Relaxed surfaces of TaHfFe6 (P-6m2)

Miller indices refer to the conventional cell with roughly a = 4.9 Å, c = 15.8 Å. A slab's termination, or an adsorbate's site, needn't be the most stable one. Unless it was free, the lattice is the bulk crystal's, which may come from another functional.

A (0001) slab (18 Fe, 3 Hf and 3 Ta atoms, net moment 39.8 μB), relaxed in r2SCAN with the first 11 atoms held:
24
Lattice="4.876 0 0 -2.438 4.2228 0 0 0 28.8322" pbc="T T F"
Fe 0 0 11.428
Hf 2.438 1.408 11.995
Fe 0 1.418 13.397
Fe -1.21 3.514 13.397
Fe 1.21 3.514 13.397
Fe 0 0 15.407
Hf 2.438 1.408 15.407
Fe 0 2.815 15.407
Fe 0 1.418 17.417
Fe -1.21 3.514 17.417
Fe 1.21 3.514 17.417
Fe 0 0 7.315
Fe 2.438 1.408 7.362
Ta 0 2.815 8.013
Fe 1.224 0.706 9.431
Fe 3.652 0.706 9.431
Fe 2.438 2.81 9.431
Ta 0 2.815 10.936
Hf 2.438 1.408 18.807
Fe 0 0 19.398
Ta 0 2.815 19.968
Fe 1.234 0.713 21.321
Fe 3.642 0.713 21.321
Fe 2.438 2.797 21.321

A (0001) slab (18 Fe, 3 Hf and 3 Ta atoms, net moment 39.3 μB), relaxed in r2SCAN with the first 11 atoms held:
24
Lattice="4.876 0 0 -2.438 4.2228 0 0 0 28.8046" pbc="T T F"
Fe 1.228 0.709 11.416
Fe 3.648 0.709 11.416
Fe 2.438 2.805 11.416
Fe 0 0 13.397
Fe 2.438 1.408 13.397
Ta 0 2.815 13.397
Fe 1.228 0.709 15.379
Fe 3.648 0.709 15.379
Fe 2.438 2.805 15.379
Ta 0 2.815 16.716
Fe 0 0 17.325
Fe 0 1.432 7.528
Fe -1.198 3.507 7.528
Fe 1.198 3.507 7.528
Hf 2.438 1.408 8.899
Fe 0 0 9.457
Ta 0 2.815 10.105
Hf 2.438 1.408 17.818
Fe 0 1.413 19.334
Fe -1.215 3.516 19.334
Fe 1.215 3.516 19.334
Hf 2.438 1.408 20.871
Fe 0 2.815 21.429
Fe 0 0 21.458

A (10-10) slab (54 Fe, 9 Hf and 9 Ta atoms, net moment 116.7 μB), relaxed in r2SCAN with the first 24 atoms held:
72
Lattice="4.876 0 0 0 15.8142 0 0 0 26.2811" pbc="T T F"
Fe 2.438 0 11.733
Hf 2.438 4.495 11.733
Fe 0 5.897 11.723
Hf 2.438 7.907 11.733
Fe 0 9.917 11.723
Hf 2.438 11.319 11.733
Fe 1.228 1.982 12.432
Fe 3.648 1.982 12.432
Fe 1.228 13.832 12.432
Fe 3.648 13.832 12.432
Fe 0 0 13.141
Fe 0 3.928 13.141
Fe 0 7.907 13.141
Fe 0 11.887 13.141
Fe 1.228 5.897 13.849
Fe 3.648 5.897 13.849
Fe 1.228 9.917 13.849
Fe 3.648 9.917 13.849
Ta 2.438 0 14.548
Ta 2.438 3.318 14.548
Fe 2.438 7.907 14.548
Ta 2.438 12.496 14.548
Fe 0 1.982 14.558
Fe 0 13.832 14.558
Hf 0 4.54 7.527
Fe 2.438 6.079 7.462
Fe 2.438 9.735 7.462
Hf 0 11.275 7.527
Fe 0 0 7.66
Hf 0 7.907 7.755
Fe 1.173 2.013 8.247
Fe 3.703 2.013 8.247
Fe 1.173 13.801 8.247
Fe 3.703 13.801 8.247
Fe 2.438 0 8.876
Fe 2.438 3.985 8.859
Fe 2.438 11.829 8.859
Fe 2.438 7.907 8.962
Fe 1.202 5.898 9.617
Fe 3.674 5.898 9.617
Fe 1.202 9.916 9.617
Fe 3.674 9.916 9.617
Fe 2.438 1.999 10.324
Ta 0 3.341 10.317
Ta 0 12.474 10.317
Fe 2.438 13.816 10.324
Ta 0 0 10.355
Fe 0 7.907 10.367
Fe 0 0 15.872
Hf 0 4.515 15.95
Hf 0 11.299 15.95
Fe 2.438 5.904 16.018
Hf 0 7.907 15.997
Fe 2.438 9.911 16.018
Fe 1.22 1.994 16.601
Fe 3.656 1.994 16.601
Fe 1.22 13.82 16.601
Fe 3.656 13.82 16.601
Fe 2.438 0 17.257
Fe 2.438 3.875 17.474
Fe 2.438 7.907 17.521
Fe 2.438 11.94 17.474
Fe 1.176 5.853 18.145
Fe 3.7 5.853 18.145
Fe 1.176 9.961 18.145
Fe 3.7 9.961 18.145
Ta 0 0 18.325
Ta 0 3.152 18.584
Ta 0 12.662 18.584
Fe 2.438 1.759 18.835
Fe 0 7.907 18.79
Fe 2.438 14.055 18.835

A (10-11) slab (54 Fe, 9 Hf and 9 Ta atoms, net moment 118.4 μB), relaxed in r2SCAN with the first 24 atoms held:
72
Lattice="4.876 0 0 2.438 16.3683 0 0 0 26.7355" pbc="T T F"
Fe 4.876 14.553 11.58
Fe 3.666 12.457 11.744
Fe 6.086 12.457 11.744
Fe 2.438 10.395 11.927
Fe 3.666 8.309 12.103
Fe 6.086 8.309 12.103
Fe 4.876 6.187 12.26
Hf 2.438 2.527 12.739
Fe 3.666 16.287 12.766
Fe 6.086 16.287 12.766
Fe 2.438 14.189 12.94
Fe 4.876 3.885 13.091
Ta 4.876 10.62 13.444
Hf 2.438 5.824 13.62
Fe 2.438 11.909 13.798
Fe 4.876 1.616 13.953
Fe 4.876 7.768 14.128
Ta 4.876 13.826 14.3
Hf 2.438 9.121 14.5
Fe 2.438 15.739 14.821
Fe 4.876 5.461 14.98
Fe 1.228 3.336 15.146
Fe 3.648 3.336 15.146
Ta 2.438 0.664 15.156
Fe 3.631 13.542 7.745
Fe 6.121 13.542 7.745
Fe 2.438 15.637 7.663
Fe 4.876 11.416 7.935
Fe 3.682 9.32 8.04
Fe 6.07 9.32 8.04
Fe 2.438 7.219 8.212
Fe 1.172 1.055 8.743
Fe 3.704 1.055 8.743
Hf 4.876 3.635 8.662
Fe 4.876 15.333 8.839
Fe 2.438 5.018 9.04
Ta 2.438 11.678 9.304
Hf 4.876 6.972 9.602
Fe 4.876 13.002 9.725
Fe 2.438 2.751 9.87
Fe 2.438 8.84 10.01
Ta 2.438 14.906 10.24
Hf 4.876 10.209 10.43
Fe 2.438 0.472 10.75
Fe 2.438 6.551 10.907
Ta 4.876 1.786 11.08
Fe 1.197 4.433 11.051
Fe 3.679 4.433 11.051
Fe 2.438 13.461 15.596
Fe 3.652 11.337 15.8
Fe 6.1 11.337 15.8
Fe 4.876 9.308 16.053
Fe 1.22 7.222 16.217
Fe 3.656 7.222 16.217
Fe 2.438 5.095 16.36
Hf 4.876 1.423 16.804
Fe 3.66 15.189 16.799
Fe 6.092 15.189 16.799
Fe 4.876 13.055 16.972
Fe 2.438 2.78 17.239
Ta 2.438 9.504 17.457
Hf 4.876 4.627 17.636
Fe 4.876 10.873 18.006
Ta 2.438 12.803 17.951
Fe 2.438 0.435 18.117
Fe 2.438 6.73 18.223
Hf 4.876 8.016 18.533
Fe 4.876 14.398 18.889
Fe 2.438 4.407 19.02
Ta 2.438 15.819 18.997
Fe 1.188 2.174 19.246
Fe 3.688 2.174 19.246

A (10-12) slab (54 Fe, 9 Hf and 9 Ta atoms, net moment 119.2 μB), relaxed in r2SCAN with the first 27 atoms held:
72
Lattice="4.876 0 0 0 17.928 0 0 0 25.8087" pbc="T T F"
Hf 2.438 0.649 10.859
Fe 0 4.322 11.225
Ta 2.438 13.286 11.225
Fe 0 1.892 11.511
Fe 1.21 6.424 11.555
Fe 3.666 6.424 11.555
Fe 0 17.414 11.833
Fe 2.438 8.496 11.858
Fe 1.21 10.546 12.149
Fe 3.666 10.546 12.149
Fe 0 15.03 12.167
Hf 2.438 3.659 12.466
Fe 0 12.623 12.466
Ta 2.438 16.213 12.788
Fe 1.228 0.89 13.387
Fe 3.648 0.89 13.387
Fe 0 5.437 13.404
Ta 0 8.37 13.387
Fe 0 2.996 13.708
Fe 2.438 11.96 13.708
Fe 2.438 9.544 14.025
Fe 1.21 14.043 14.016
Fe 3.666 14.043 14.016
Hf 2.438 6.669 14.074
Hf 0 16.588 14.584
Fe 2.438 2.333 14.95
Ta 0 11.297 14.95
Fe 2.438 6.293 7.562
Fe 2.438 3.947 7.834
Fe 1.198 8.383 7.855
Fe 3.678 8.383 7.855
Fe 2.438 1.366 8.101
Fe 0 10.455 8.113
Ta 0 15.306 8.113
Fe 1.223 12.567 8.419
Fe 3.653 12.567 8.419
Fe 2.438 16.954 8.409
Hf 0 5.79 8.895
Fe 2.438 14.554 8.883
Ta 0 0.328 9.115
Ta 2.438 10.41 9.542
Fe 1.201 2.836 9.596
Fe 3.675 2.836 9.596
Fe 2.438 7.436 9.658
Fe 2.438 4.957 9.962
Fe 0 13.905 10.05
Fe 0 11.496 10.284
Hf 0 8.694 10.361
Fe 1.246 16.043 10.353
Fe 3.63 16.043 10.353
Fe 1.218 4.417 15.293
Fe 3.658 4.417 15.293
Fe 2.438 17.86 15.276
Fe 2.438 15.437 15.547
Fe 0 6.484 15.589
Fe 1.225 8.543 15.906
Fe 3.651 8.543 15.906
Fe 2.438 13.033 15.878
Hf 0 1.589 16.106
Fe 2.438 10.625 16.248
Ta 0 14.244 16.446
Ta 2.438 6.242 16.979
Fe 1.198 16.805 17.112
Fe 3.678 16.805 17.112
Fe 2.438 3.47 17.152
Fe 0 10.038 17.384
Fe 2.438 1.021 17.458
Hf 0 4.594 17.738
Fe 1.185 12.177 17.716
Fe 3.691 12.177 17.716
Fe 0 7.322 17.816
Hf 2.438 14.569 18.156
